Relaxed structures: R-3m CaCN2(01-12) on F-43m InSb(110)

3 cells of CaCN2(01-12) on 2 of InSb(110), with [20-2-1] along [001]; the film is strained by +2.8% and −0.9% in the plane and −0.1% along its normal. The learned potential PET-MAD placed the film on the substrate, for up to three pairs of terminations. DFT then relaxed up to 6 Å on each side of the interface, with the rest of the substrate held and the rest of the film rigid, and the same atoms of each slab alone.

The interface (21 C, 21 Ca, 20 In, 42 N and 20 Sb atoms), relaxed in r2SCAN+rVV10:
124
Lattice="0 6.5275 0 -9.2313 0 0 0 0 56" pbc="T T F"
Sb -4.616 5.098 7.025
Sb 0 5.098 7.025
In -6.927 3.734 7.842
In -2.311 3.734 7.842
In -9.225 6.472 9.526
In -4.609 6.472 9.526
Sb -6.917 1.583 9.62
Sb -2.302 1.583 9.62
In -6.923 3.264 11.895
In -2.308 3.264 11.895
Sb -4.616 4.896 11.895
Sb 0 4.896 11.895
In -4.616 0 14.202
In 0 0 14.202
Sb -6.923 1.632 14.202
Sb -2.308 1.632 14.202
In -6.923 3.264 16.51
In -2.308 3.264 16.51
Sb -4.616 4.896 16.51
Sb 0 4.896 16.51
In -4.616 0 18.818
In 0 0 18.818
Sb -6.923 1.632 18.818
Sb -2.308 1.632 18.818
In -6.923 3.264 21.126
In -2.308 3.264 21.126
Sb -4.616 4.896 21.126
Sb 0 4.896 21.126
In -4.616 0 23.434
In 0 0 23.434
Sb -6.923 1.632 23.434
Sb -2.308 1.632 23.434
In -6.979 3.27 25.716
Sb -4.611 4.831 25.711
In -2.261 3.211 25.789
Sb -0.01 4.935 25.812
In -4.59 0.436 27.519
In -9.161 0.266 27.984
Sb -6.866 1.929 28.164
Sb -2.297 1.834 28.255
N -9.027 6.254 30.278
C -8.357 5.366 30.829
N -2.796 4.147 31.01
Ca -2.16 6.431 31.111
Ca -8.286 2.08 31.157
Ca -5.168 4.191 31.183
C -2.107 3.187 31.295
C -5.242 0.977 31.399
N -5.936 1.971 31.392
N -7.705 4.511 31.412
N -4.535 6.489 31.436
N -1.414 2.203 31.582
N -2.012 6.304 33.533
N -8.226 1.931 33.573
N -5.13 4.147 33.604
C -7.551 1.006 34.014
Ca -1.389 2.1 33.995
C -4.474 3.202 34.031
Ca -7.539 4.27 33.962
C -1.367 5.37 33.998
Ca -4.449 6.45 33.964
N -6.879 0.074 34.447
N -3.815 2.256 34.453
N -0.717 4.435 34.459
N -1.177 1.847 36.393
N -7.331 4.023 36.393
N -4.254 6.199 36.393
C -0.564 0.899 36.881
Ca -3.639 1.988 36.881
C -6.718 3.075 36.881
Ca -0.562 4.164 36.881
C -3.641 5.251 36.881
Ca -6.716 6.339 36.881
N -6.104 2.127 37.369
N -3.027 4.303 37.369
N -9.181 6.479 37.369
N -3.431 1.77 39.31
N -0.354 3.946 39.31
N -6.508 6.122 39.31
C -2.817 0.823 39.798
Ca -5.893 1.911 39.798
C -8.971 2.999 39.798
Ca -2.816 4.087 39.798
C -5.894 5.174 39.798
Ca -8.97 6.263 39.798
N -8.358 2.051 40.286
N -5.28 4.226 40.286
N -2.203 6.402 40.286
N -5.684 1.694 42.227
N -2.607 3.87 42.227
N -8.761 6.045 42.227
C -5.071 0.746 42.716
Ca -8.146 1.834 42.715
C -1.994 2.922 42.716
Ca -5.069 4.01 42.715
C -8.148 5.098 42.716
Ca -1.992 6.186 42.715
N -1.38 1.974 43.203
N -7.534 4.15 43.203
N -4.457 6.325 43.203
N -7.974 1.54 45.151
N -4.897 3.716 45.151
N -1.82 5.892 45.151
C -7.319 0.613 45.612
C -4.242 2.788 45.612
C -1.164 4.964 45.612
Ca -1.162 1.698 45.655
Ca -7.316 3.874 45.655
Ca -4.239 6.049 45.655
N -3.588 1.861 46.075
N -0.51 4.037 46.075
N -6.665 6.212 46.075
N -1.037 1.518 48.148
N -7.191 3.694 48.148
N -4.114 5.87 48.148
C -0.357 0.557 48.537
Ca -3.471 1.697 48.468
C -6.511 2.733 48.537
Ca -0.394 3.873 48.468
C -3.434 4.909 48.537
Ca -6.548 6.049 48.468
N -5.843 1.783 48.901
N -2.766 3.959 48.901
N -8.92 6.135 48.901

The strained slab of R-3m CaCN2(01-12) alone (21 C, 21 Ca and 42 N atoms), relaxed in r2SCAN+rVV10:
84
Lattice="0 6.5275 0 -9.2313 0 0 0 0 32" pbc="T T F"
N -5.928 2.002 6.959
N -2.851 4.178 6.959
N -9.005 6.354 6.959
C -5.255 1.05 7.315
C -2.178 3.225 7.315
C -8.332 5.401 7.315
Ca -8.292 2.082 7.361
Ca -5.215 4.258 7.361
Ca -2.138 6.434 7.361
N -4.571 0.083 7.684
N -1.494 2.259 7.684
N -7.648 4.435 7.684
N -8.188 1.934 9.749
N -5.111 4.11 9.749
N -2.034 6.285 9.749
C -7.531 1.001 10.205
Ca -1.379 2.093 10.162
C -4.454 3.177 10.205
Ca -7.533 4.269 10.162
C -1.377 5.353 10.205
Ca -4.456 6.445 10.162
N -6.875 0.069 10.658
N -3.797 2.244 10.658
N -0.72 4.42 10.658
N -1.164 1.826 12.599
N -7.318 4.002 12.599
N -4.241 6.177 12.599
C -0.55 0.878 13.088
Ca -3.626 1.966 13.087
C -6.705 3.054 13.088
Ca -0.549 4.142 13.087
C -3.628 5.229 13.088
Ca -6.703 6.318 13.087
N -6.091 2.106 13.575
N -3.014 4.281 13.575
N -9.168 6.457 13.575
N -3.418 1.749 15.517
N -0.341 3.925 15.517
N -6.495 6.101 15.517
C -2.804 0.801 16.005
Ca -5.88 1.889 16.005
C -8.958 2.977 16.005
Ca -2.803 4.065 16.005
C -5.881 5.153 16.005
Ca -8.957 6.241 16.005
N -8.345 2.029 16.492
N -5.268 4.205 16.492
N -2.19 6.381 16.492
N -5.671 1.672 18.434
N -2.594 3.848 18.434
N -8.748 6.024 18.434
C -5.058 0.724 18.922
Ca -8.133 1.813 18.922
C -1.98 2.9 18.922
Ca -5.056 3.989 18.922
C -8.135 5.076 18.922
Ca -1.979 6.164 18.922
N -1.367 1.952 19.41
N -7.521 4.128 19.41
N -4.444 6.304 19.41
N -7.961 1.518 21.358
N -4.884 3.694 21.358
N -1.807 5.87 21.358
C -7.306 0.591 21.818
C -4.229 2.767 21.818
C -1.151 4.943 21.818
Ca -1.149 1.676 21.861
Ca -7.303 3.852 21.861
Ca -4.226 6.028 21.861
N -3.575 1.839 22.281
N -0.497 4.015 22.281
N -6.652 6.191 22.281
N -1.024 1.497 24.354
N -7.178 3.673 24.354
N -4.101 5.849 24.354
C -0.344 0.535 24.743
Ca -3.458 1.675 24.675
C -6.498 2.711 24.743
Ca -0.381 3.851 24.675
C -3.421 4.887 24.743
Ca -6.535 6.027 24.675
N -5.83 1.762 25.107
N -2.753 3.937 25.107
N -8.907 6.113 25.107
